Relaxed structures from a DFT study of an O vacancy near the interface of amorphous SiO2 on amorphous InGaZnO4

They can include metastable forms and reference structures, such as a clean host or a free molecule. Learned potentials proposed many of the starting structures, and made any amorphous part.

A periodic cell (Ga20In20O149Si35Zn20), relaxed in r2SCAN:
244
Lattice="11 0 0 0 11 0 0 0 26.3236" pbc="T T T"
O 6.7 4.512 0.133
O 4.403 7.445 0.054
Si 9.28 9.954 0.118
O 7.575 9.782 0.19
O 6.907 1.814 0.37
O 9.691 0.425 0.478
Zn 8.927 2.1 0.579
O 4.564 3.032 0.641
Zn 0.47 5.737 0.554
O 1.572 7.499 0.56
Ga 6.338 0.134 0.737
O 1.975 2.552 0.725
O 2.281 10.491 0.848
O 9.533 5.954 0.929
O 9.994 8.932 1.179
In 5.968 6.241 1.325
Zn 3.189 3.789 1.846
In 8.713 7.451 1.99
Ga 0.881 8.642 1.97
In 1.941 1.024 2.199
O 9.118 3.175 2.172
O 1.066 4.759 2.205
O 6.024 10.696 2.47
O 4.427 5.348 2.556
Zn 4.551 9.346 2.76
Ga 10.752 3.59 2.857
O 2.648 8.403 2.895
O 10.857 7.411 3.108
O 0.718 10.218 3.116
O 6.061 2.765 3.183
O 0.509 2.004 3.389
Zn 7.916 2.42 3.428
O 3.187 2.519 3.432
O 3.497 10.892 3.385
Zn 3.654 6.884 3.671
O 8.14 8.499 3.699
Ga 5.56 4.424 3.767
O 7.015 5.572 3.907
Zn 0.791 5.868 3.919
Zn 7.375 10.24 3.872
In 5.037 1.167 4.012
O 8.55 0.767 4.239
O 5.123 8.122 4.225
Ga 2.201 9.83 4.189
O 10.36 4.479 4.511
In 10.638 0.579 4.66
In 9.927 8.151 4.848
O 2.425 6.097 4.919
Zn 6.81 7.343 4.915
Ga 2.551 2.182 5.147
O 6.126 10.817 5.272
O 1.748 0.526 5.406
O 4.767 4.543 5.427
In 8.406 4.88 5.38
O 7.281 3.115 5.603
O 2.678 8.979 5.722
O 10.637 9.8 5.771
O 4.251 1.86 5.916
O 8.576 6.899 5.867
Zn 4.983 9.255 5.962
O 0.195 6.955 6.1
O 10.102 1.822 6.315
O 1.87 3.524 6.27
Zn 10.874 3.613 6.335
Ga 3.162 4.949 6.274
In 7.924 1.213 6.369
Ga 1.899 7.496 6.508
Ga 5.634 3.476 6.732
O 6.2 7.905 6.933
O 9.449 4.728 7.295
In 1.996 10.456 7.267
O 3.019 6.356 7.437
O 8.193 10.44 7.407
Ga 10.007 6.574 7.515
O 6.13 1.787 7.618
Zn 10.054 9.78 7.645
O 4.243 10.113 7.586
Ga 4.498 0.934 7.653
O 6.585 4.886 7.657
O 4.004 3.876 7.889
Ga 7.512 8.794 7.874
O 2.74 1.236 8.209
O 1.554 8.582 8.168
O 9.211 8.079 8.272
Zn 10.352 1.626 8.352
Ga 2.388 3.01 8.432
Zn 5.653 6.573 8.365
O 8.482 2.189 8.459
O 0.314 10.964 8.473
Ga 7.958 4.002 8.597
O 0.549 3.218 8.739
O 0.365 6.114 8.777
Ga 6.8 1.45 9.42
In 2.278 6.939 9.396
O 4.345 7.608 9.483
O 6.843 9.085 9.582
O 5.019 0.692 9.701
Ga 10.769 4.637 9.665
In 4.754 9.589 9.746
Zn 4.826 4.083 9.832
O 6.614 3.283 9.921
O 8.935 4.886 9.921
Zn 0.914 9.632 9.991
O 3.113 3.025 10.233
O 6.274 6.092 10.42
O 3.474 5.541 10.575
O 2.827 10.101 10.737
O 7.662 0.684 10.856
In 8.349 9.618 10.902
O 10.299 10.318 10.859
In 3.129 1.112 10.957
O 1.373 7.987 11.08
Ga 7.92 5.835 11.21
O 0.524 4.96 11.324
Ga 4.769 6.716 11.312
O 9.758 2.514 11.409
Zn 2.353 4.253 11.524
O 8.955 7.291 11.658
Ga 10.56 0.89 11.82
In 7.727 2.652 11.808
O 1.26 1.59 11.953
O 4.753 8.493 12.023
O 5.696 2.515 12.342
In 0.127 6.905 12.346
Zn 10.552 3.837 12.609
O 7.609 4.637 12.581
In 2.682 8.929 12.716
O 7.569 9.467 12.827
O 3.589 1.108 13.041
O 4.562 5.716 13.07
O 9.91 0.059 13.409
O 2.179 6.863 13.382
Si 5.093 1.534 13.521
O 2.446 4.163 13.453
Zn 8.5 7.887 13.547
Ga 5.743 9.195 13.509
O 5.919 0.132 13.621
O 10.236 5.502 13.647
Zn 7.896 0.202 13.724
O 10.394 8.394 13.698
O 1.356 10.165 13.751
In 5.95 4.213 13.889
Si 3.107 5.619 13.886
In 1.887 2.025 13.976
O 8.2 2.104 14.003
O 10.842 2.689 14.134
Si 10.821 9.892 14.144
O 6.616 7.748 14.388
O 4.058 9.219 14.486
O 5.083 2.525 14.773
Si 9.449 2.558 14.964
Si 9.746 5.462 15.188
O 8.636 6.655 15.393
O 9.07 4.037 15.524
O 6.344 5.292 15.531
O 3.411 5.64 15.476
Si 6.981 6.728 15.61
O 10.362 10.046 15.711
O 2.086 2.027 15.958
O 0.013 5.698 16.147
Si 4.036 9.71 16.05
O 9.71 1.572 16.213
O 5.354 10.632 16.216
O 7.881 10.789 16.419
O 2.72 10.526 16.487
Si 9.486 0.032 16.644
Si 3.58 5.118 17.006
O 6.64 7.404 17.035
Si 2.444 1.01 17.127
O 4.395 3.749 17.076
O 4.223 8.488 17.077
Si 6.489 0.206 17.188
O 6.297 1.8 17.381
O 2.082 4.934 17.619
Si 0.578 5.522 17.638
Si 4.944 2.525 17.943
Si 5.245 7.513 17.858
O 3.766 1.416 17.995
O 4.424 6.134 17.953
O 1.239 0.942 18.207
O 9.877 10.813 18.188
O 0.604 7.014 18.275
O 10.59 4.583 18.52
O 6.435 10.525 18.652
Si 10.896 0.741 19.056
O 10.084 2.116 19.335
O 5.72 8.084 19.309
O 5.328 3.06 19.434
O 2.626 8.161 19.588
Si 1.195 7.407 19.711
Si 10.34 3.632 19.803
Si 5.882 9.617 19.856
O 4.382 9.988 20.365
O 0.255 0.043 20.462
O 3.105 3.968 20.485
O 0.185 8.407 20.484
O 1.417 6.066 20.573
Si 4.693 3.834 20.686
O 9.107 4.197 20.726
O 0.638 3.589 20.751
O 5.231 5.362 20.833
Si 3.349 8.857 20.87
Si 1.794 4.614 21.145
O 6.825 9.824 21.144
Si 0.61 9.734 21.324
O 4.051 7.67 21.741
O 2.186 9.613 21.704
Si 5.019 6.41 22.044
O 4.979 3.04 22.063
Si 8.816 3.99 22.306
O 6.504 6.943 22.36
O 7.561 3.019 22.516
O 1.963 4.802 22.74
O 10.821 9.785 22.714
Si 6.776 10.382 22.679
O 6.101 0.841 22.812
O 8.889 7.993 22.888
Si 6.132 2.434 23.015
O 10.164 3.465 23.006
O 8.335 10.571 23.115
O 8.476 5.38 23.158
O 4.427 5.589 23.334
Si 7.804 6.877 23.271
Si 9.436 9.436 23.418
O 6.025 9.343 23.634
Si 2.987 5.109 23.945
O 5.864 2.861 24.55
Si 10.616 3.491 24.565
O 0.789 2.4 24.744
O 2.514 6.393 24.825
O 3.016 3.76 24.852
O 7.44 6.946 24.876
O 9.699 9.359 24.999
O 2.995 0.978 25.105
O 10.941 4.973 25.144
O 2.884 9.117 25.105
O 9.19 3.175 25.34
Si 2.263 2.419 25.449
In 6.024 8.547 25.458
In 8.559 5.176 25.651
Si 2.83 7.634 25.816
Si 3.221 10.546 25.867
Si 5.923 3.074 26.172
O 4.858 10.378 26.206

A periodic cell (Ga20In20O149Si35Zn20, charge +1, net moment 1 μB), relaxed in r2SCAN:
244
Lattice="11 0 0 0 11 0 0 0 26.3236" pbc="T T T"
Si 9.239 9.971 0.136
O 7.535 9.685 0.222
O 6.707 1.811 0.371
O 4.675 3.708 0.537
Zn 0.516 5.715 0.548
O 9.453 0.453 0.597
O 1.619 7.439 0.555
Ga 6.322 0.072 0.738
Zn 8.789 2.176 0.662
O 2.192 2.492 0.72
O 2.135 10.4 0.819
In 5.481 5.704 0.933
O 9.569 5.984 0.902
O 10.101 8.979 1.118
Ga 1.024 8.759 1.889
Zn 2.99 3.871 1.996
In 9.014 7.466 2.083
In 1.925 1.009 2.217
O 9.011 3.262 2.226
O 1.048 4.728 2.204
O 6.062 10.718 2.49
O 4.29 5.354 2.668
Zn 4.608 9.372 2.79
Ga 10.675 3.606 2.881
O 2.72 8.454 2.869
O 10.953 7.474 3.124
O 0.754 10.245 3.135
O 6.004 2.811 3.158
O 0.413 1.987 3.28
O 3.517 10.931 3.34
O 3.121 2.528 3.455
Zn 7.866 2.475 3.537
O 8.189 8.518 3.631
Zn 3.668 6.95 3.737
Ga 5.562 4.481 3.787
O 7.028 5.598 3.912
Zn 7.416 10.262 3.882
In 5.055 1.186 4.03
Zn 0.794 5.879 3.969
Ga 2.24 9.87 4.202
O 8.559 0.795 4.272
O 5.153 8.157 4.253
O 10.362 4.519 4.519
In 10.652 0.617 4.672
O 2.429 6.126 4.945
Zn 6.831 7.368 4.891
In 9.964 8.196 4.888
Ga 2.588 2.21 5.205
O 6.138 10.82 5.266
O 1.773 0.556 5.396
In 8.393 4.927 5.422
O 4.781 4.567 5.451
O 7.304 3.12 5.566
O 2.696 8.998 5.719
O 8.574 6.961 5.838
O 10.667 9.845 5.794
O 4.291 1.886 5.927
Zn 5.021 9.274 6.001
O 0.208 6.971 6.115
O 10.137 1.858 6.325
O 1.884 3.563 6.283
Ga 3.183 4.98 6.304
In 7.963 1.238 6.403
Zn 10.89 3.653 6.371
Ga 1.914 7.523 6.529
Ga 5.641 3.486 6.745
O 6.218 7.917 6.957
O 9.469 4.772 7.294
In 2.014 10.477 7.277
O 8.214 10.446 7.405
O 3.046 6.393 7.453
O 6.158 1.804 7.621
O 6.627 4.894 7.629
Ga 10.051 6.594 7.557
O 4.249 10.131 7.6
Ga 4.522 0.949 7.693
Zn 10.073 9.805 7.677
O 4.025 3.902 7.906
Ga 7.53 8.806 7.894
O 2.753 1.273 8.179
O 1.557 8.601 8.164
O 9.235 8.095 8.277
Zn 10.379 1.651 8.376
Zn 5.667 6.59 8.379
O 8.507 2.212 8.459
Ga 2.408 3.038 8.459
O 0.34 10.991 8.485
Ga 7.968 4.019 8.62
O 0.565 3.245 8.747
O 0.399 6.12 8.796
Ga 6.815 1.469 9.436
In 2.296 6.969 9.415
O 4.357 7.63 9.497
O 6.863 9.107 9.599
O 5.029 0.715 9.698
Ga 10.784 4.651 9.693
In 4.774 9.606 9.779
O 6.63 3.303 9.924
Zn 4.844 4.106 9.867
O 8.95 4.923 9.92
Zn 0.925 9.664 10.015
O 3.131 3.038 10.248
O 6.274 6.094 10.415
O 3.482 5.556 10.582
O 2.838 10.125 10.74
O 7.671 0.701 10.865
In 8.36 9.634 10.938
O 10.302 10.352 10.855
In 3.132 1.131 10.986
O 1.376 8.014 11.085
Ga 7.923 5.852 11.218
O 0.537 4.979 11.344
Ga 4.776 6.733 11.324
O 9.761 2.544 11.409
Zn 2.364 4.269 11.538
O 8.951 7.314 11.662
Ga 10.561 0.918 11.831
In 7.732 2.657 11.837
O 1.261 1.619 11.96
O 4.763 8.516 12.022
O 5.689 2.521 12.336
In 0.132 6.924 12.356
Zn 10.557 3.856 12.625
O 7.602 4.651 12.582
In 2.686 8.947 12.729
O 7.578 9.484 12.858
O 3.587 1.117 13.059
O 4.562 5.734 13.072
O 9.909 0.077 13.41
O 2.179 6.879 13.378
Si 5.095 1.545 13.527
O 2.451 4.178 13.464
Ga 5.745 9.207 13.521
O 5.919 0.143 13.629
O 10.223 5.522 13.647
Zn 8.503 7.895 13.564
O 10.399 8.413 13.696
O 1.357 10.191 13.745
Zn 7.897 0.209 13.778
In 5.946 4.229 13.894
Si 3.106 5.638 13.89
In 1.884 2.039 13.99
O 8.199 2.118 14.014
O 10.84 2.703 14.143
Si 10.824 9.911 14.143
O 6.6 7.742 14.376
O 4.052 9.223 14.488
O 5.094 2.537 14.775
Si 9.448 2.574 14.977
Si 9.737 5.48 15.189
O 8.626 6.674 15.391
O 9.069 4.054 15.533
O 6.344 5.295 15.54
O 3.403 5.669 15.478
Si 6.97 6.736 15.607
O 10.368 10.061 15.71
O 2.082 2.041 15.969
O 0.005 5.725 16.142
Si 4.023 9.707 16.054
O 9.705 1.583 16.223
O 5.354 10.611 16.22
O 7.881 10.792 16.407
O 2.715 10.536 16.488
Si 9.486 0.039 16.645
O 4.368 3.747 17.042
Si 3.564 5.123 16.999
O 6.62 7.421 17.025
Si 2.442 1.019 17.131
O 4.192 8.478 17.078
Si 6.488 0.2 17.183
O 6.293 1.796 17.361
O 2.066 4.948 17.615
Si 0.565 5.542 17.633
Si 5.226 7.507 17.848
Si 4.943 2.534 17.909
O 3.768 1.424 17.997
O 4.42 6.12 17.955
O 1.236 0.952 18.211
O 9.875 10.811 18.189
O 0.592 7.032 18.277
O 10.573 4.601 18.513
O 6.438 10.524 18.651
Si 10.888 0.75 19.05
O 10.058 2.12 19.313
O 5.701 8.072 19.301
O 5.346 3.108 19.383
O 2.624 8.136 19.615
Si 1.171 7.42 19.717
Si 10.335 3.63 19.781
Si 5.877 9.601 19.839
O 3.111 4.052 20.394
O 4.384 9.981 20.365
O 0.252 0.074 20.468
O 0.177 8.441 20.482
Si 4.692 3.884 20.617
O 1.341 6.076 20.591
O 0.648 3.561 20.71
O 9.123 4.194 20.741
O 5.258 5.395 20.828
Si 3.349 8.856 20.879
Si 1.782 4.616 21.088
O 6.826 9.762 21.132
Si 0.614 9.763 21.321
O 2.188 9.626 21.705
O 4.053 7.679 21.775
O 4.941 3.066 21.992
Si 5.021 6.415 22.053
Si 8.832 3.994 22.314
O 6.497 6.947 22.42
O 7.523 3.101 22.548
Si 6.773 10.4 22.628
O 6.099 0.864 22.656
O 1.962 4.742 22.688
O 10.833 9.821 22.72
Si 6.091 2.44 22.924
O 8.894 8.042 22.896
O 10.154 3.408 23.029
O 8.328 10.62 23.059
O 8.553 5.418 23.161
O 4.419 5.563 23.331
Si 7.834 6.904 23.274
Si 9.432 9.502 23.4
O 6.011 9.437 23.657
Si 2.979 5.023 23.89
O 5.739 2.766 24.476
Si 10.608 3.383 24.589
O 0.775 2.293 24.814
O 3.009 3.643 24.754
O 2.458 6.274 24.805
O 7.493 6.975 24.885
O 9.669 9.481 24.988
O 3.011 0.882 25.126
O 2.868 9.035 25.082
O 10.954 4.883 25.16
Si 2.284 2.337 25.424
O 9.199 3.104 25.37
In 6.033 8.511 25.415
In 8.719 5.215 25.548
Si 2.809 7.538 25.746
Si 3.171 10.442 25.888
Si 5.943 3.125 26.035
O 6.913 4.453 26.203
O 4.408 7.316 26.231
O 4.787 10.261 26.315

A periodic cell (Ga20In20O149Si35Zn20, charge +2), relaxed in r2SCAN:
244
Lattice="11 0 0 0 11 0 0 0 26.3236" pbc="T T T"
O 4.841 10.235 0.01
O 4.555 7.264 0.058
Si 9.279 10.007 0.16
O 6.785 1.776 0.345
O 7.581 9.651 0.256
O 4.7 3.538 0.505
Zn 0.514 5.715 0.501
O 1.697 7.389 0.606
Zn 8.822 2.173 0.689
O 2.145 2.475 0.708
Ga 6.376 0.058 0.763
O 9.435 0.435 0.79
O 9.568 6.017 0.801
O 2.169 10.358 0.831
In 5.36 5.485 0.994
O 10.233 8.975 1.02
Ga 1.061 8.809 1.846
In 9.144 7.497 2.002
Zn 2.629 3.865 2.066
In 1.88 1.006 2.221
O 8.888 3.345 2.205
O 0.841 4.752 2.226
O 6.008 10.708 2.497
O 3.88 5.279 2.571
O 6.456 5.687 2.827
Zn 4.528 9.39 2.774
Ga 10.527 3.604 2.932
O 2.678 8.487 2.871
O 0.733 10.279 3.115
O 0.299 1.979 3.206
O 5.866 2.768 3.15
O 10.924 7.503 3.185
O 8.12 8.587 3.366
O 3.472 10.944 3.391
O 2.988 2.538 3.494
Zn 7.752 2.566 3.508
Ga 5.246 4.421 3.61
Zn 3.498 6.923 3.689
Zn 7.453 10.315 3.813
Zn 0.665 5.862 4.013
In 5.056 1.114 4.074
Zn 6.701 7.237 4.078
O 8.491 0.887 4.232
O 5.029 8.124 4.22
Ga 2.175 9.884 4.228
In 10.585 0.622 4.62
O 10.287 4.469 4.601
In 9.746 8.099 4.904
O 2.325 6.102 4.974
Ga 2.554 2.154 5.244
O 8.199 6.739 5.152
O 6.204 10.766 5.286
O 1.685 0.524 5.436
O 4.82 4.648 5.389
O 7.252 3.126 5.487
In 8.339 4.846 5.71
O 2.539 8.967 5.726
O 10.267 9.861 5.688
O 4.289 1.882 5.915
Zn 5.17 9.159 6.022
O 0.06 6.969 6.151
O 10.094 1.852 6.312
O 1.907 3.535 6.34
Ga 3.198 4.986 6.301
In 7.945 1.198 6.373
Zn 10.909 3.627 6.395
Ga 1.82 7.476 6.519
Ga 5.629 3.48 6.707
O 6.262 7.927 7.112
In 2.074 10.422 7.324
O 9.561 4.822 7.388
O 2.959 6.371 7.457
O 4.27 10.089 7.546
O 6.183 1.815 7.58
O 6.744 4.853 7.56
Zn 10.037 9.845 7.63
Ga 4.575 0.9 7.699
O 8.148 10.571 7.672
Ga 10.202 6.576 7.769
O 4.073 3.921 7.864
Ga 7.507 8.876 8.019
O 9.209 8.074 8.064
O 2.802 1.254 8.171
O 1.494 8.549 8.186
Zn 10.385 1.621 8.362
Ga 2.434 3.025 8.417
O 0.349 10.962 8.436
O 8.535 2.234 8.473
Zn 5.782 6.611 8.466
Ga 7.962 4.001 8.722
O 0.583 3.202 8.76
O 0.464 6.063 8.967
Ga 6.895 1.426 9.399
In 2.351 6.971 9.448
O 4.382 7.62 9.528
O 5.101 0.674 9.65
Ga 10.806 4.54 9.796
O 6.913 9.045 9.758
In 4.822 9.584 9.848
O 6.629 3.271 9.925
Zn 4.856 4.076 9.896
O 8.979 4.94 9.959
Zn 0.925 9.647 10.022
O 3.149 3.027 10.211
O 6.314 6.077 10.424
O 3.529 5.528 10.599
O 2.86 10.126 10.716
O 10.332 10.393 10.846
O 7.699 0.714 10.889
In 3.127 1.128 10.971
O 1.408 8.022 11.113
In 8.397 9.682 11.062
Ga 7.956 5.861 11.273
O 9.778 2.581 11.415
O 0.574 4.943 11.414
Ga 4.809 6.714 11.357
Zn 2.403 4.24 11.554
O 8.985 7.324 11.699
Ga 10.581 0.949 11.847
In 7.74 2.631 11.876
O 1.28 1.654 11.958
O 4.791 8.517 12.034
O 5.691 2.524 12.337
In 0.174 6.918 12.386
O 7.612 4.636 12.602
Zn 10.563 3.862 12.688
In 2.707 8.952 12.754
O 3.598 1.1 13.036
O 7.631 9.491 12.978
O 4.596 5.728 13.085
O 9.922 0.086 13.409
O 2.213 6.871 13.387
Si 5.101 1.531 13.517
O 2.496 4.163 13.478
O 5.931 0.136 13.618
Zn 8.552 7.881 13.621
Ga 5.771 9.193 13.551
O 10.226 5.541 13.673
O 10.45 8.429 13.712
O 1.384 10.231 13.743
Zn 7.901 0.205 13.941
In 5.958 4.207 13.925
Si 3.138 5.629 13.901
In 1.91 2.025 14.001
O 8.216 2.123 14.053
Si 10.854 9.936 14.149
O 10.858 2.691 14.171
O 6.59 7.682 14.356
O 4.068 9.212 14.499
O 5.095 2.509 14.777
Si 9.468 2.587 15.012
Si 9.757 5.497 15.22
O 8.639 6.688 15.411
O 3.441 5.667 15.485
O 9.097 4.067 15.561
O 6.386 5.259 15.57
Si 6.974 6.717 15.612
O 10.403 10.092 15.719
O 2.105 2.041 15.976
Si 4.036 9.697 16.068
O 0.03 5.748 16.158
O 5.382 10.587 16.216
O 9.725 1.604 16.261
O 7.908 10.809 16.372
O 2.734 10.537 16.492
Si 9.517 0.055 16.664
O 4.388 3.73 17.033
Si 3.587 5.108 17.003
O 6.619 7.426 17.012
Si 2.458 1.018 17.14
O 4.192 8.47 17.092
Si 6.51 0.19 17.178
O 6.307 1.781 17.369
O 2.089 4.935 17.612
Si 0.599 5.553 17.645
Si 5.232 7.494 17.85
Si 4.958 2.526 17.915
O 3.784 1.415 18.01
O 4.442 6.101 17.962
O 1.243 0.953 18.209
O 9.877 10.832 18.214
O 0.645 7.043 18.282
O 10.608 4.618 18.529
O 6.487 10.491 18.633
Si 10.905 0.771 19.068
O 10.089 2.147 19.341
O 5.721 8.047 19.299
O 5.356 3.119 19.382
O 2.672 8.127 19.632
Si 1.206 7.439 19.727
Si 10.373 3.658 19.804
Si 5.92 9.574 19.823
O 3.139 4.126 20.4
O 4.438 9.974 20.368
O 0.286 0.106 20.486
O 0.216 8.481 20.465
Si 4.716 3.914 20.611
O 1.335 6.11 20.63
O 0.683 3.589 20.742
O 9.163 4.247 20.753
O 5.324 5.408 20.833
Si 3.396 8.857 20.889
Si 1.808 4.658 21.116
O 6.886 9.706 21.105
Si 0.663 9.787 21.32
O 2.237 9.642 21.704
O 4.092 7.681 21.798
O 4.939 3.088 21.987
Si 5.071 6.421 22.059
Si 8.852 4.028 22.317
O 6.537 6.98 22.441
O 6.154 0.881 22.492
O 7.527 3.159 22.528
Si 6.829 10.422 22.56
O 2.009 4.787 22.718
O 10.892 9.822 22.726
Si 6.115 2.435 22.862
O 10.155 3.409 23.035
O 8.927 8.077 22.986
O 8.383 10.667 22.973
O 8.58 5.446 23.207
O 4.485 5.552 23.337
Si 7.857 6.938 23.319
Si 9.473 9.566 23.391
O 6.06 9.526 23.649
Si 3.063 4.977 23.905
O 5.788 2.653 24.436
Si 10.642 3.359 24.582
O 3.068 3.565 24.716
O 0.806 2.259 24.778
O 2.617 6.169 24.939
O 7.47 6.998 24.925
O 9.693 9.675 24.977
O 10.994 4.853 25.147
O 3.033 0.83 25.155
O 3.004 8.94 25.151
Si 2.308 2.296 25.412
O 9.24 3.07 25.385
In 6.051 8.553 25.372
In 8.702 5.159 25.516
Si 2.934 7.457 25.852
Si 3.222 10.395 25.911
Si 5.982 3.055 25.98
O 6.859 4.462 26.129

A periodic cell (Ga20In20O149Si35Zn20, charge +2), relaxed in r2SCAN:
244
Lattice="11 0 0 0 11 0 0 0 26.3236" pbc="T T T"
O 4.452 3.061 0.053
Si 9.008 9.552 0.153
In 4.606 5.285 0.346
O 6.826 1.935 0.415
O 8.475 0.067 0.455
O 1.564 7.628 0.549
O 7.607 8.707 0.502
Zn 8.873 2.001 0.577
Zn 0.338 5.903 0.635
Ga 6.577 0.15 0.785
O 9.338 5.999 0.981
O 2.219 2.823 1.071
O 10.095 9.024 1.218
O 3.172 10.756 1.21
In 8.734 7.488 2.131
Ga 0.833 8.679 2.094
O 9.008 3.07 2.154
O 0.769 4.906 2.279
In 2.12 1.178 2.379
O 4.284 5.342 2.395
O 6.007 10.755 2.446
Zn 2.572 4.232 2.706
Zn 4.366 9.595 2.678
Ga 10.558 3.62 2.909
O 2.538 8.509 2.964
O 0.775 10.395 3.044
O 5.952 2.872 3.075
O 10.752 7.507 3.196
O 0.465 2.093 3.367
Zn 7.797 2.473 3.501
Ga 5.534 4.575 3.639
O 3.508 0.006 3.745
O 3.134 2.643 3.679
O 8.04 8.538 3.732
Zn 3.584 7.047 3.755
O 6.993 5.689 3.876
Zn 7.301 10.299 3.883
In 5.073 1.317 4.131
O 8.524 0.79 4.218
Zn 0.54 5.941 4.157
O 5.035 8.253 4.176
Ga 2.104 9.939 4.31
O 2.438 5.7 4.494
O 10.171 4.485 4.554
In 10.597 0.67 4.655
Zn 6.687 7.398 4.919
In 9.785 8.252 4.957
O 6.122 10.909 5.312
Ga 2.548 2.193 5.372
O 4.79 4.63 5.362
O 1.661 0.595 5.521
O 7.208 3.076 5.506
In 8.221 4.921 5.496
O 10.724 9.836 5.729
O 2.617 8.994 5.764
O 8.527 6.934 5.922
O 4.282 1.96 6.035
O 0.188 6.938 6.029
Zn 4.935 9.339 5.95
Ga 3.133 5.017 6.149
O 10.061 1.846 6.333
In 7.905 1.237 6.4
O 1.831 3.595 6.37
Zn 10.815 3.634 6.361
Ga 5.558 3.502 6.718
Ga 1.741 7.667 6.665
O 6.171 7.95 6.898
O 9.43 4.743 7.298
O 2.922 6.428 7.271
O 8.233 10.387 7.251
In 2.017 10.534 7.367
O 6.648 4.897 7.542
Ga 9.977 6.565 7.517
Zn 10.076 9.844 7.647
O 4.207 10.164 7.594
O 6.151 1.83 7.656
Ga 4.524 0.97 7.771
Ga 7.521 8.801 7.85
O 4.016 4.01 7.887
O 2.747 1.34 8.218
O 9.245 8.113 8.232
O 1.486 8.648 8.241
Zn 5.663 6.585 8.333
Zn 10.353 1.681 8.405
Ga 2.387 3.126 8.434
O 0.306 0.02 8.5
O 8.484 2.206 8.472
Ga 7.939 4.013 8.623
O 0.38 6.128 8.73
O 0.54 3.257 8.78
In 2.273 6.947 9.405
O 4.323 7.615 9.399
Ga 6.796 1.495 9.461
O 6.86 9.136 9.549
O 5.015 0.705 9.715
Ga 10.753 4.68 9.676
In 4.76 9.582 9.786
O 6.612 3.336 9.918
Zn 4.825 4.117 9.865
O 8.922 4.961 9.89
Zn 0.87 9.67 10.06
O 3.125 3.069 10.226
O 6.254 6.108 10.375
O 3.441 5.574 10.568
O 2.809 10.131 10.701
O 7.653 0.712 10.87
In 3.075 1.147 10.943
In 8.328 9.651 10.946
O 10.264 10.379 10.86
O 1.357 8.009 11.068
Ga 7.898 5.859 11.207
O 0.507 5.011 11.323
Ga 4.758 6.719 11.303
O 9.74 2.573 11.404
Zn 2.321 4.262 11.521
O 8.933 7.316 11.655
Ga 10.528 0.945 11.841
O 1.231 1.648 11.941
In 7.725 2.651 11.869
O 4.762 8.52 11.943
O 5.668 2.523 12.3
In 0.118 6.935 12.361
Zn 10.552 3.879 12.625
O 7.582 4.66 12.569
In 2.668 8.955 12.692
O 7.577 9.49 12.871
O 3.555 1.109 13.01
O 4.542 5.723 13.03
O 2.171 6.886 13.342
O 9.88 0.093 13.413
O 2.424 4.173 13.441
Si 5.065 1.529 13.473
Ga 5.741 9.197 13.47
O 5.897 0.136 13.579
Zn 8.498 7.892 13.556
O 10.272 5.533 13.689
O 10.392 8.432 13.686
O 1.342 10.218 13.691
Si 3.084 5.636 13.85
Zn 7.867 0.199 13.877
In 5.911 4.208 13.869
In 1.866 2.019 13.991
O 8.178 2.128 14.027
O 10.821 2.704 14.124
Si 10.819 9.933 14.122
O 6.561 7.695 14.3
O 4.04 9.208 14.408
O 5.052 2.508 14.73
Si 9.438 2.591 14.976
Si 9.739 5.497 15.217
O 3.382 5.67 15.433
O 8.606 6.683 15.352
O 9.067 4.068 15.534
O 6.339 5.264 15.506
Si 6.945 6.714 15.547
O 10.409 10.09 15.7
O 1.952 1.966 15.985
Si 4.008 9.662 15.985
O 9.705 1.611 16.229
O 10.945 5.752 16.246
O 5.359 10.536 16.167
O 7.889 10.817 16.257
O 2.712 10.497 16.418
Si 9.491 0.058 16.607
O 4.356 3.699 16.917
Si 3.551 5.073 16.931
O 6.584 7.408 16.953
O 4.138 8.406 16.974
Si 6.498 0.17 17.09
Si 2.396 0.942 17.12
O 6.258 1.753 17.298
O 2.07 4.831 17.558
Si 0.585 5.45 17.687
Si 4.905 2.505 17.823
Si 5.181 7.463 17.764
O 3.732 1.398 17.943
O 4.395 6.068 17.894
O 9.794 10.801 18.161
O 1.248 0.75 18.256
O 0.691 6.885 18.431
O 6.557 10.466 18.541
O 10.636 4.464 18.566
Si 10.887 0.578 19.088
O 5.654 8.049 19.201
O 5.289 3.151 19.267
O 10.201 1.997 19.467
O 2.719 8.199 19.578
Si 5.945 9.561 19.715
Si 1.42 7.255 19.804
Si 10.467 3.526 19.864
O 4.491 10.078 20.248
O 0.141 10.74 20.445
O 1.926 5.906 20.541
Si 4.84 3.843 20.629
O 5.011 5.458 20.7
O 0.407 8.103 20.743
O 0.784 3.551 20.787
Si 3.452 8.976 20.805
O 3.282 3.588 20.936
O 9.284 4.08 20.863
O 6.93 9.577 20.986
Si 1.986 4.472 21.264
Si 0.696 9.566 21.394
O 4.218 7.856 21.713
O 2.292 9.709 21.665
O 5.714 3.222 21.828
Si 5.043 6.494 21.93
O 6.614 6.757 22.198
O 6.253 0.692 22.441
Si 9.099 3.82 22.441
Si 6.91 10.211 22.476
O 8.083 2.607 22.716
Si 6.515 2.233 22.78
O 10.958 9.588 22.831
O 1.963 4.812 22.869
O 8.981 7.787 22.918
O 8.469 10.405 22.902
O 10.486 3.506 23.194
O 8.495 5.168 23.235
Si 7.837 6.694 23.206
O 4.401 5.802 23.297
Si 9.495 9.267 23.379
O 6.187 9.241 23.526
Si 2.913 5.547 23.92
O 6.006 2.523 24.294
O 2.353 6.978 24.455
Si 10.915 3.642 24.753
O 7.356 6.783 24.776
O 1.277 2.828 25.026
O 9.551 9.307 25.001
O 10.903 5.21 25.216
O 3.184 1.204 25.339
O 3.058 4.605 25.287
In 6.059 8.423 25.337
O 2.946 9.443 25.305
O 9.524 3.159 25.553
In 8.562 5.136 25.631
Si 2.728 7.894 25.734
Si 2.743 2.764 25.849
Si 5.974 2.94 25.823
O 5.264 10.426 25.978
Si 3.613 10.783 25.988
O 6.527 4.477 26.098
O 4.308 7.375 26.188
